Relaxed structures from a DFT study of Mn at the (10-11)[1-210] symmetric tilt grain boundary in hcp Ru

They can include metastable forms and reference structures, such as a clean host or a free molecule. Learned potentials proposed many of the starting structures, and made any amorphous part.

A slab (MnRu139, net moment 1.1 μB), relaxed in r2SCAN with the first 20 atoms held:
140
Lattice="6.7603 -4.8633 0 6.7603 4.8633 0 0 0 39.89" pbc="T T F"
Ru 7.432 -4.081 17.035
Ru 3.376 0.782 17.035
Ru 6.08 0.782 17.035
Ru 8.784 0.782 17.035
Ru 11.488 0.782 17.035
Ru 6.08 -2.662 18.92
Ru 8.784 -2.662 18.92
Ru 2.024 -0.418 18.92
Ru 4.728 -0.418 18.92
Ru 7.432 -0.418 18.92
Ru 10.136 -0.418 18.92
Ru 12.84 -0.418 18.92
Ru 4.728 2.201 18.92
Ru 7.432 2.201 18.92
Ru 10.136 2.201 18.92
Ru 7.432 -4.086 20.806
Ru 3.376 0.777 20.806
Ru 6.08 0.777 20.806
Ru 8.784 0.777 20.806
Ru 11.488 0.777 20.806
Ru 2.023 -0.717 6.503
Ru 4.727 -0.717 6.503
Ru 7.431 -0.717 6.503
Ru 10.135 -0.717 6.503
Ru 6.079 4.146 6.503
Ru 4.726 -3.375 6.783
Ru 7.43 -3.375 6.783
Ru 3.374 1.489 6.783
Ru 6.078 1.489 6.783
Ru 8.782 1.489 6.783
Ru 3.374 -1.84 8.439
Ru 6.078 -1.84 8.439
Ru 8.782 -1.84 8.439
Ru 4.726 3.024 8.439
Ru 7.43 3.023 8.439
Ru 2.021 0.397 8.764
Ru 4.725 0.397 8.764
Ru 7.429 0.397 8.764
Ru 10.133 0.397 8.764
Ru 12.837 0.397 8.764
Ru 4.726 -2.984 10.515
Ru 7.43 -2.984 10.515
Ru 3.374 1.879 10.515
Ru 6.078 1.879 10.515
Ru 8.782 1.879 10.515
Ru 3.375 -0.74 10.854
Ru 6.079 -0.74 10.854
Ru 8.783 -0.74 10.854
Ru 11.487 -0.74 10.854
Ru 7.431 4.123 10.854
Ru 6.079 -4.108 12.553
Ru 2.023 0.755 12.553
Ru 4.727 0.755 12.553
Ru 7.431 0.755 12.553
Ru 10.135 0.755 12.553
Ru 4.727 -1.864 12.903
Ru 7.431 -1.864 12.903
Ru 10.135 -1.864 12.903
Ru 6.079 2.999 12.903
Ru 8.783 2.999 12.903
Ru 0.671 -0.38 14.626
Ru 3.375 -0.38 14.626
Ru 6.079 -0.38 14.626
Ru 8.783 -0.38 14.626
Ru 11.487 -0.38 14.626
Ru 6.08 -2.996 14.941
Ru 8.784 -2.996 14.941
Ru 4.727 1.867 14.942
Ru 7.432 1.867 14.942
Ru 10.136 1.867 14.942
Ru 4.727 -1.507 16.642
Ru 7.431 -1.507 16.642
Ru 10.135 -1.507 16.642
Ru 6.079 3.356 16.642
Ru 8.783 3.356 16.642
Ru 4.728 -1.509 21.198
Ru 7.432 -1.51 21.198
Ru 10.136 -1.509 21.198
Ru 6.08 3.354 21.198
Ru 8.784 3.354 21.198
Ru 6.081 -3.001 22.896
Ru 8.785 -3.001 22.896
Ru 4.73 1.863 22.897
Ru 7.433 1.862 22.898
Ru 10.136 1.863 22.897
Ru 0.672 -0.385 23.218
Ru 3.376 -0.384 23.218
Ru 6.081 -0.384 23.219
Ru 8.784 -0.384 23.219
Ru 11.489 -0.384 23.218
Ru 4.729 -1.871 24.939
Ru 7.433 -1.875 24.942
Ru 10.137 -1.871 24.939
Ru 6.081 2.992 24.939
Ru 8.785 2.992 24.939
Ru 6.08 -4.113 25.282
Ru 4.728 0.749 25.283
Ru 7.433 0.744 25.286
Ru 10.138 0.749 25.283
Ru 2.025 0.75 25.282
Ru 3.374 -0.74 26.996
Ru 6.082 -0.743 26.987
Ru 8.785 -0.743 26.987
Ru 11.493 -0.74 26.996
Ru 7.433 4.115 26.993
Ru 4.728 -2.99 27.335
Ru 7.433 -2.992 27.34
Ru 3.378 1.873 27.335
Ru 6.082 1.872 27.337
Ru 8.784 1.872 27.337
Ru 2.026 0.376 29.04
Ru 4.729 0.377 29.038
Ru 7.433 0.369 29.04
Ru 10.138 0.377 29.038
Ru 12.841 0.376 29.04
Ru 3.378 -1.87 29.379
Ru 6.086 -1.862 29.377
Ru 8.78 -1.862 29.377
Ru 4.728 2.993 29.38
Ru 7.433 2.999 29.382
Mn 7.433 -3.354 31.136
Ru 4.721 -3.349 31.127
Ru 3.384 1.515 31.127
Ru 6.076 1.508 31.128
Ru 8.79 1.508 31.127
Ru 4.734 -0.732 31.448
Ru 7.433 -0.711 31.436
Ru 10.133 -0.732 31.448
Ru 2.021 -0.728 31.46
Ru 6.085 4.136 31.46
Ru 3.377 -2.258 33.111
Ru 6.092 -2.277 33.096
Ru 8.775 -2.278 33.096
Ru 4.73 2.605 33.111
Ru 7.434 2.605 33.108
Ru 0.674 0.401 33.381
Ru 3.388 0.396 33.382
Ru 6.084 0.387 33.389
Ru 8.784 0.387 33.389
Ru 11.481 0.396 33.382
